Relaxed structures from a DFT study of gaseous BH3; name: borane

They can include metastable forms and fragments. An ion may have rearranged or come apart. Learned potentials proposed many of the starting structures.

The cation of BH3 (1 B and 3 H atoms, charge +1, doublet), relaxed in ωB97X-D3(BJ):
4
pbc="F F F"
B -0.005 0.228 -0.034
H 0.414 -0.895 -0.477
H -0.022 1.388 -0.218
H -0.387 -0.721 0.73
